Relaxed surfaces of Mn4GeP (Pnma)

Miller indices refer to the conventional cell with roughly a = 6.4 Å, b = 3.3 Å, c = 14.5 Å. A slab's termination, or an adsorbate's site, needn't be the most stable one. Unless it was free, the lattice is the bulk crystal's, which may come from another functional.

A (013) slab (16 Ge, 64 Mn and 16 P atoms, net moment 15.9 μB), relaxed in r2SCAN:
96
Lattice="6.352 0 0 0 18.1248 0 0 0 25.5004" pbc="T T F"
Mn 3.531 8.297 7.214
Mn 5.997 17.36 7.214
Mn 2.794 5.8 7.476
Mn 0.382 14.862 7.476
Mn 4.031 3.269 7.688
Mn 5.497 12.331 7.688
Ge 1.568 3.596 7.759
Ge 1.608 12.658 7.759
P 4.728 1.071 8.115
P 4.8 10.134 8.115
Mn 2.233 1.155 8.32
Mn 0.943 10.217 8.32
P 1.583 7.814 8.562
P 1.593 16.877 8.562
Ge 4.872 5.325 8.83
Mn 5.522 7.864 8.842
Ge 4.656 14.387 8.83
Mn 4.006 16.926 8.842
Mn 0.865 5.619 9.24
Mn 2.311 14.682 9.24
Mn 6.123 2.961 9.414
Mn 3.405 12.023 9.414
Mn 0.003 0.224 9.685
Mn 3.173 9.287 9.685
Mn 3.164 6.73 10.024
Mn 0.012 15.792 10.024
Mn 2.939 3.958 10.137
Mn 0.237 13.021 10.137
Mn 4.062 1.253 10.446
Mn 5.466 10.315 10.446
Ge 1.679 1.681 10.807
Ge 1.497 10.744 10.807
Mn 0.948 8.134 11.107
P 4.719 8.169 11.146
Mn 2.228 17.197 11.107
P 4.809 17.231 11.146
P 1.623 5.733 11.526
Mn 5.419 5.756 11.498
P 1.553 14.795 11.526
Mn 4.109 14.818 11.498
Ge 4.865 3.162 11.778
Ge 4.663 12.225 11.778
Mn 0.877 3.581 12.127
Mn 2.299 12.644 12.127
Mn 6.141 0.912 12.429
Mn 3.387 9.974 12.429
Mn 3.175 7.171 12.615
Mn 0.001 16.233 12.615
Mn 3.177 4.578 12.886
Mn 6.351 13.64 12.886
Mn 2.965 1.774 13.072
Mn 0.211 10.836 13.072
Mn 5.475 8.167 13.374
Mn 4.053 17.229 13.374
Ge 1.487 8.586 13.723
Ge 1.689 17.649 13.723
Mn 0.933 5.993 14.003
P 4.729 6.016 13.975
Mn 2.243 15.055 14.003
P 4.799 15.078 13.975
P 1.633 3.58 14.354
Mn 5.404 3.614 14.394
P 1.543 12.642 14.354
Mn 4.124 12.677 14.394
Ge 4.855 1.005 14.693
Ge 4.673 10.067 14.693
Mn 0.886 1.433 15.055
Mn 2.29 10.496 15.055
Mn 3.413 7.79 15.363
Mn 6.115 16.853 15.363
Mn 3.188 5.019 15.476
Mn 6.34 14.081 15.476
Mn 3.179 2.462 15.815
Mn 6.349 11.524 15.815
Mn 0.229 8.788 16.086
Mn 2.947 17.85 16.086
Mn 5.487 6.129 16.26
Mn 4.041 15.192 16.26
Mn 0.83 3.885 16.659
Ge 1.48 6.424 16.671
Mn 2.346 12.947 16.659
Ge 1.696 15.486 16.671
P 4.769 3.934 16.938
P 4.759 12.997 16.938
Mn 5.409 1.531 17.181
Mn 4.119 10.594 17.181
P 1.552 1.615 17.385
P 1.624 10.677 17.385
Ge 4.784 8.153 17.742
Ge 4.744 17.215 17.742
Mn 2.321 8.48 17.812
Mn 0.855 17.542 17.812
Mn 3.558 5.949 18.024
Mn 5.97 15.011 18.024
Mn 2.821 3.451 18.286
Mn 0.355 12.514 18.286

A (111) slab (16 Ge, 64 Mn and 16 P atoms, net moment 19.3 μB), relaxed in r2SCAN:
96
Lattice="7.2931 0 0 1.7607 14.9225 0 0 0 26.2356" pbc="T T F"
Mn 0.526 3.55 7.234
Mn 4.874 13.056 7.453
Mn 7.567 7.64 7.582
Mn 3.063 7.84 7.566
Mn 5.837 1.908 7.818
Ge 1.757 5.649 7.751
Ge 2.374 13.223 7.801
Mn 3.17 10.855 7.881
Mn 3.044 2.014 8.066
P 4.407 0.055 8.281
P 5.349 7.578 8.308
Mn 6.51 5.358 8.59
P 1.565 9.365 8.616
Mn 7.849 11.672 8.596
P 0.803 1.673 8.673
Ge 5.362 11.105 8.932
Ge 4.558 3.706 9.038
Mn 3.903 14.746 9.142
Mn 3.762 6.007 9.259
Mn 6.709 9.178 9.522
Mn 8.451 14.711 9.561
Mn 1.955 3.924 9.78
Mn 3.949 9.025 9.961
Mn 5.976 13.34 9.983
Mn 6.606 2.908 10.181
Mn 1.401 7.221 10.174
Mn 3.308 12.354 10.236
Mn 4.184 1.35 10.56
Mn 5.823 7.033 10.629
Mn 1.445 10.179 10.876
Mn 1.332 1.421 10.99
Ge 8.034 12.56 11.041
Ge 7.305 5.122 11.095
P 3.612 6.952 11.443
P 4.439 14.417 11.42
Mn 4.764 4.62 11.556
Mn 6.02 10.962 11.556
P 6.406 1.156 11.772
P 7.2 8.616 11.763
Ge 3.508 10.492 12.129
Ge 2.786 3.006 12.171
Mn 2.212 14.157 12.164
Mn 2.093 5.368 12.314
Mn 4.968 8.555 12.556
Mn 6.654 14.202 12.641
Mn 7.54 3.219 12.866
Mn 2.122 8.308 12.953
Mn 4.208 12.688 13.015
Mn 4.846 2.235 13.22
Mn 6.932 6.615 13.283
Mn 1.514 11.704 13.37
Mn 2.4 0.72 13.594
Mn 4.086 6.368 13.679
Mn 6.961 9.555 13.922
Mn 6.842 0.766 14.072
Ge 5.546 4.431 14.107
Ge 6.268 11.917 14.065
P 1.854 6.306 14.473
P 2.647 13.766 14.463
Mn 3.034 3.96 14.679
Mn 4.29 10.302 14.68
P 4.615 0.506 14.815
P 5.442 7.97 14.792
Ge 1.749 9.8 15.14
Ge 1.02 2.362 15.194
Mn 7.722 13.501 15.246
Mn 7.608 4.744 15.36
Mn 3.231 7.89 15.607
Mn 4.87 13.572 15.676
Mn 5.746 2.568 16
Mn 7.653 7.701 16.061
Mn 2.447 12.015 16.054
Mn 3.078 1.582 16.252
Mn 5.104 5.897 16.275
Mn 7.099 10.998 16.455
Mn 0.603 0.212 16.675
Mn 2.345 5.744 16.713
Mn 5.292 8.916 16.977
Mn 5.151 0.176 17.094
Ge 4.496 11.216 17.197
Ge 3.692 3.817 17.304
Mn 1.205 3.25 17.639
P 7.489 5.557 17.619
Mn 2.544 9.565 17.645
P 8.251 13.25 17.563
P 3.704 7.344 17.928
P 4.647 14.868 17.954
Mn 6.01 12.908 18.169
Ge 6.68 1.7 18.435
Mn 5.884 4.068 18.355
Mn 3.217 13.014 18.418
Ge 7.297 9.273 18.485
Mn 5.99 7.083 18.67
Mn 1.487 7.282 18.654
Mn 4.179 1.866 18.782
Mn 8.528 11.372 19.001

A (011) slab (16 Ge, 64 Mn and 16 P atoms, net moment 24.2 μB), relaxed in r2SCAN:
96
Lattice="6.352 0 0 0 15.026 0 0 0 27.9354" pbc="T T F"
Mn 2.852 5.232 7.365
Mn 0.324 12.745 7.365
P 1.523 7.253 7.647
P 1.653 14.766 7.647
Mn 5.464 7.359 7.86
Mn 4.064 14.872 7.86
Mn 0.032 1.4 7.999
Mn 3.144 8.913 7.999
Mn 4.02 2.707 8.392
Ge 1.629 3.276 8.379
Mn 5.508 10.22 8.392
Ge 1.547 10.789 8.379
Ge 4.886 5.016 8.812
Ge 4.642 12.529 8.812
Mn 0.862 5.557 9.17
Mn 2.314 13.07 9.17
Mn 3.165 6.781 9.46
Mn 0.011 14.294 9.46
Mn 2.243 1.006 9.819
Mn 0.933 8.519 9.819
P 4.877 1.063 9.854
P 4.651 8.576 9.854
Mn 6.171 3.236 10.281
Mn 3.357 10.749 10.281
Mn 2.929 4.3 10.546
Mn 0.247 11.813 10.546
Mn 5.406 6.492 11.131
Mn 4.122 14.005 11.131
P 1.61 6.502 11.201
P 1.566 14.015 11.201
Mn 0.012 0.713 11.626
Mn 3.164 8.226 11.626
Mn 4.068 1.937 11.875
Mn 5.46 9.45 11.875
Ge 1.694 2.455 11.994
Ge 1.482 9.968 11.994
Ge 4.863 4.205 12.394
Ge 4.665 11.718 12.394
Mn 0.882 4.719 12.557
Mn 2.294 12.232 12.557
Mn 3.177 5.939 12.875
Mn -0.001 13.452 12.875
Mn 2.265 0.158 13.311
P 4.797 0.199 13.302
Mn 0.911 7.671 13.311
P 4.731 7.712 13.302
Mn 6.143 2.375 13.836
Mn 3.385 9.888 13.836
Mn 2.967 3.429 14.1
Mn 0.209 10.942 14.1
P 1.621 5.605 14.633
Mn 5.441 5.646 14.624
P 1.555 13.118 14.633
Mn 4.087 13.159 14.624
Mn 3.175 7.378 15.06
Mn 0.001 14.891 15.06
Mn 4.058 1.085 15.379
Mn 5.47 8.598 15.379
Ge 1.687 1.599 15.541
Ge 1.489 9.112 15.541
Ge 4.87 3.349 15.941
Ge 4.658 10.862 15.941
Mn 0.892 3.867 16.06
Mn 2.284 11.38 16.06
Mn 3.188 5.091 16.309
Mn 6.34 12.604 16.309
P 4.742 6.815 16.734
P 4.786 14.328 16.734
Mn 0.946 6.825 16.804
Mn 2.23 14.338 16.804
Mn 6.105 1.504 17.39
Mn 3.423 9.017 17.39
Mn 2.995 2.567 17.655
Mn 0.181 10.08 17.655
P 1.701 4.741 18.082
Mn 5.419 4.798 18.116
P 1.475 12.254 18.082
Mn 4.109 12.311 18.116
Mn 3.187 6.536 18.476
Mn 6.341 14.049 18.476
Mn 4.038 0.247 18.765
Mn 5.49 7.76 18.765
Ge 1.71 0.788 19.124
Ge 1.466 8.301 19.124
Mn 0.844 3.097 19.543
Mn 2.332 10.61 19.543
Ge 4.805 2.528 19.557
Ge 4.723 10.041 19.557
Mn 3.208 4.404 19.936
Mn 6.32 11.917 19.936
Mn 0.888 5.958 20.075
Mn 2.288 13.471 20.075
P 4.829 6.064 20.288
P 4.699 13.577 20.288
Mn 6.028 0.572 20.571
Mn 3.5 8.085 20.571

A (110) slab (16 Ge, 64 Mn and 16 P atoms, net moment 20.5 μB), relaxed in r2SCAN:
96
Lattice="7.2931 0 0 0 14.5925 0 0 0 27.6666" pbc="T T F"
Mn 4.042 0.807 7.512
Mn 1.285 0.894 7.662
Mn 1.33 11.573 7.893
Ge 2.712 2.866 8.213
Mn 1.444 5.031 8.179
Ge 6.122 11.796 8.21
P 6.326 0.848 8.317
P 2.637 13.619 8.285
Mn 6.926 9.481 8.735
Mn 6.87 6.652 8.951
Mn 0.216 2.928 9.068
Mn 4.074 6.373 9.179
Mn 0.341 13.601 9.171
Mn 4.33 10.445 9.341
Mn 4.767 2.244 9.557
Mn 4.922 13.649 9.598
Ge 1.824 9.973 9.744
Ge 5.643 4.552 9.76
P 1.846 6.564 9.935
P 5.373 8.246 9.942
Mn 2.376 0.827 10.237
Mn 2.436 12.394 10.301
Mn 3.002 4.163 10.534
Mn 6.801 0.922 10.699
Mn 3.206 8.272 10.787
Mn 7.063 11.465 10.773
Mn 0.351 5.066 11.133
Mn 0.418 8.178 11.219
P 4.597 0.842 11.495
Ge 4.49 11.861 11.517
P 0.888 13.744 11.485
Ge 1.004 2.705 11.559
Mn 5.221 6.478 11.806
Mn 5.196 9.522 11.915
Mn 5.759 3.119 12.081
Mn 2.356 6.347 12.256
Mn 5.959 13.647 12.276
Mn 2.486 10.397 12.359
Mn 3.088 2.216 12.691
Mn 3.098 13.792 12.729
Ge 7.276 10.055 13.036
Ge 3.812 4.556 13.058
P 0.135 6.435 13.067
P 3.699 8.138 13.074
Mn 0.615 0.789 13.382
Mn 0.67 12.387 13.415
Mn 1.27 4.205 13.691
Mn 5.076 0.958 13.816
Mn 1.462 8.254 13.85
Mn 5.268 11.501 13.976
Mn 5.867 5.09 14.251
Mn 5.922 8.085 14.285
P 2.839 0.842 14.592
Ge 6.554 2.759 14.631
Ge 2.726 11.852 14.609
P 6.402 13.731 14.6
Mn 3.439 6.496 14.937
Mn 3.45 9.512 14.976
Mn 4.052 3.1 15.308
Mn 0.579 6.351 15.39
Mn 4.182 13.644 15.411
Mn 0.779 10.415 15.586
Mn 1.341 2.226 15.751
Mn 1.317 13.774 15.86
Ge 2.047 4.565 16.15
Ge 5.533 10.001 16.108
P 5.65 6.448 16.182
P 1.941 8.138 16.172
Mn 6.12 0.881 16.447
Mn 6.187 12.362 16.533
Mn 3.332 0.976 16.88
Mn 6.768 4.168 16.894
Mn 7.03 8.218 16.967
Mn 3.536 11.46 17.132
Mn 4.101 5.097 17.366
Mn 4.161 8.123 17.429
P 1.165 0.95 17.725
P 4.692 13.861 17.732
Ge 4.713 2.676 17.923
Ge 0.895 11.849 17.907
Mn 1.616 6.353 18.069
Mn 1.771 9.541 18.109
Mn 2.208 3.148 18.326
Mn 6.197 6.305 18.496
Mn 2.463 13.67 18.488
Mn 6.322 10.224 18.599
Mn 6.96 13.948 18.715
Mn 6.905 2.185 18.932
P 0.212 8.144 19.349
P 3.901 6.323 19.382
Ge 0.416 4.5 19.457
Ge 3.826 10.163 19.454
Mn 5.093 12.328 19.488
Mn 5.208 4.277 19.773
Mn 5.253 8.19 20.004
Mn 2.496 8.103 20.155

A (010) slab (16 Ge, 64 Mn and 16 P atoms, net moment 24.1 μB), relaxed in r2SCAN:
96
Lattice="6.352 0 0 0 14.5925 0 0 0 26.8221" pbc="T T F"
Mn 0.038 0.825 7.099
Ge 1.627 2.759 7.106
Ge 4.803 4.537 7.106
Mn 3.214 6.471 7.099
P 4.802 8.205 7.107
P 1.626 13.684 7.107
Mn 3.998 2.16 7.168
Mn 0.822 5.136 7.168
Mn 0.849 8.013 7.268
Mn 3.453 10.238 7.281
Mn 0.277 11.651 7.281
Mn 4.025 13.876 7.268
Mn 2.222 0.847 8.934
Mn 6.111 3.093 8.866
Mn 2.935 4.203 8.866
Mn 5.398 6.449 8.934
Ge 1.46 10.009 8.864
Ge 4.636 11.88 8.864
P 4.852 0.879 8.969
P 1.676 6.417 8.969
Mn 3.173 8.24 8.978
Mn 5.456 9.521 8.982
Mn 2.28 12.368 8.982
Mn 6.349 13.649 8.978
Mn 4.057 2.216 10.719
Ge 1.68 2.758 10.707
Ge 4.856 4.539 10.707
Mn 0.881 5.08 10.719
Mn 0.913 8.084 10.723
P 4.731 8.119 10.74
Mn 3.391 10.382 10.691
Mn 0.215 11.507 10.691
P 1.555 13.77 10.74
Mn 4.089 13.804 10.723
Mn 0 0.965 10.757
Mn 3.176 6.332 10.757
Mn 2.258 0.821 12.522
P 4.794 0.865 12.521
Mn 6.139 3.102 12.523
Mn 2.963 4.194 12.523
P 1.618 6.431 12.521
Mn 5.434 6.475 12.522
Mn 3.173 8.244 12.52
Mn 5.465 9.518 12.506
Ge 1.483 10.03 12.481
Ge 4.659 11.858 12.481
Mn 2.289 12.371 12.506
Mn 6.349 13.645 12.52
Mn 0.003 0.947 14.302
Mn 4.063 2.222 14.316
Ge 1.693 2.734 14.341
Ge 4.869 4.562 14.341
Mn 0.887 5.074 14.316
Mn 3.179 6.349 14.302
Mn 0.918 8.118 14.3
P 4.734 8.162 14.301
Mn 3.389 10.398 14.299
Mn 0.213 11.49 14.299
P 1.558 13.727 14.301
Mn 4.094 13.771 14.3
Mn 2.263 0.788 16.099
P 4.797 0.822 16.082
Mn 6.137 3.086 16.131
Mn 2.961 4.211 16.131
P 1.621 6.474 16.082
Mn 5.439 6.508 16.099
Mn 3.176 8.261 16.065
Mn 5.471 9.512 16.103
Ge 1.496 10.054 16.115
Ge 4.672 11.835 16.115
Mn 2.295 12.377 16.103
Mn 0 13.628 16.065
Mn 0.003 0.944 17.845
Mn 4.072 2.225 17.84
Mn 0.896 5.072 17.84
Mn 3.179 6.352 17.845
Mn 0.954 8.143 17.888
P 4.676 8.175 17.853
P 1.5 13.713 17.853
Mn 4.13 13.746 17.888
Ge 1.716 2.713 17.958
Ge 4.892 4.583 17.958
Mn 3.417 10.389 17.956
Mn 0.241 11.499 17.956
Mn 6.075 2.941 19.541
Mn 2.899 4.355 19.541
Mn 2.327 0.717 19.554
Mn 5.503 6.579 19.554
P 4.726 0.909 19.715
P 1.55 6.387 19.715
Mn 3.138 8.121 19.723
Mn 5.53 9.457 19.654
Ge 1.549 10.055 19.716
Ge 4.725 11.833 19.716
Mn 2.354 12.432 19.654
Mn 6.314 13.767 19.723

A (012) slab (16 Ge, 64 Mn and 16 P atoms, net moment 21.4 μB), relaxed in r2SCAN:
96
Lattice="6.352 0 0 0 16.2574 0 0 0 27.8982" pbc="T T F"
P 1.697 0.305 7.213
Mn 4.068 0.22 7.416
Mn 0.073 1.874 7.827
Ge 4.738 13.987 7.829
Mn 2.844 5.808 7.985
Mn 2.294 14.464 8.199
Mn 4.021 3.095 8.465
Ge 1.625 3.666 8.565
P 1.518 7.725 8.71
Mn 0.011 15.683 8.694
Mn 5.453 7.776 8.94
Mn 3.553 12.058 8.926
Mn 3.174 9.303 9.311
Ge 4.872 5.279 9.363
Mn 0.141 13.085 9.412
Mn 2.252 1.113 9.5
P 4.851 1.145 9.522
Mn 0.853 5.727 9.819
Mn 5.457 10.479 10.02
Ge 1.508 11.008 10.152
Mn 4.14 15.061 10.346
Mn 6.164 3.207 10.408
Mn 3.151 6.884 10.356
P 1.542 15.083 10.394
Mn 2.923 4.188 10.894
Mn 0.93 8.503 11.091
P 4.652 8.542 11.144
Mn 0.011 0.446 11.155
Ge 4.687 12.589 11.237
Mn 2.301 13.077 11.385
Mn 4.069 1.582 11.686
Ge 1.691 2.071 11.918
Mn 5.397 6.214 11.925
P 1.613 6.198 11.997
Mn 0.011 14.233 11.962
Mn 3.324 10.514 12.056
Mn 0.279 11.481 12.548
Ge 4.86 3.694 12.672
Mn 2.258 15.815 12.734
P 4.809 15.854 12.723
Mn 3.158 7.796 12.797
Mn 0.879 4.169 12.951
Mn 5.461 8.928 13.322
Mn 3.178 5.285 13.511
Ge 1.479 9.403 13.573
P 1.552 13.523 13.593
Mn 4.079 13.583 13.618
Mn 6.143 1.606 13.708
Mn 2.967 2.574 14.19
Mn 0.903 6.854 14.28
P 4.728 6.914 14.305
Ge 4.655 11.034 14.325
Mn 0.002 15.152 14.388
Mn 2.285 11.509 14.576
Mn 4.055 0.01 14.947
Mn 6.334 12.64 15.101
Ge 1.684 0.486 15.226
P 1.633 4.583 15.175
Mn 5.434 4.621 15.164
Mn 3.455 8.956 15.35
Mn 0.148 9.923 15.843
Mn 3.187 6.204 15.936
P 4.789 14.239 15.901
Ge 4.867 2.109 15.98
Mn 2.221 14.223 15.973
Mn 0.893 2.597 16.213
Mn 5.477 7.36 16.513
Mn 3.187 3.733 16.743
Ge 1.511 7.848 16.661
P 1.476 11.895 16.754
Mn 4.106 11.934 16.807
Mn 6.099 16.248 17.004
Mn 2.988 0.972 17.49
P 4.718 5.354 17.504
Mn 6.327 13.553 17.542
Mn 0.964 5.376 17.552
Ge 4.684 9.429 17.746
Mn 2.281 9.958 17.878
Mn 4.029 14.71 18.079
P 1.675 3.034 18.377
Mn 5.428 3.067 18.398
Mn 3.317 7.352 18.486
Ge 1.696 15.158 18.535
Mn 6.35 11.134 18.588
Mn 0.377 8.378 18.972
Mn 2.277 12.661 18.958
Mn 3.187 4.754 19.204
P 4.694 12.712 19.188
Ge 4.801 0.513 19.333
Mn 0.845 1.084 19.433
Mn 5.47 5.973 19.699
Mn 6.02 14.629 19.913
Mn 3.249 2.306 20.071
Ge 1.562 6.45 20.069
Mn 0.892 3.96 20.482
P 4.873 3.875 20.685
